Relaxed surfaces of InYS2 (R-3m)

Miller indices refer to the conventional cell with roughly a = 4.0 Å, c = 21.3 Å. A slab's termination, or an adsorbate's site, needn't be the most stable one. Unless it was free, the lattice is the bulk crystal's, which may come from another functional.

A (0001) slab (4 In, 8 S and 4 Y atoms), relaxed in r2SCAN+rVV10 with the first 6 atoms held:
16
Lattice="3.9594 0 0 0 6.8579 0 0 0 30.2086" pbc="T T F"
S 0 0 12.892
S 1.98 3.429 12.892
In 0 2.286 15.104
In 1.98 5.715 15.104
S 1.98 1.143 17.317
S 0 4.572 17.317
In 0 0.138 8.064
S 1.98 5.761 9.837
S 0 2.251 9.89
Y 1.98 1.156 11.394
Y 0 4.554 11.355
Y 0 6.845 18.815
Y 1.98 3.447 18.853
S 1.98 5.75 20.319
S 0 2.24 20.372
In 1.98 1.005 22.144

A (0001) slab (2 In, 4 S and 2 Y atoms), relaxed in r2SCAN+rVV10 with the first 3 atoms held:
8
Lattice="3.9594 0 0 -1.9797 3.4289 0 0 0 27.9962" pbc="T T F"
Y 1.98 1.143 11.377
S 0 0 12.892
In 0 2.286 15.104
In 0 0 7.797
S 0 2.286 9.746
S 1.98 1.143 16.858
Y 0 0 18.629
S 0 2.286 19.891
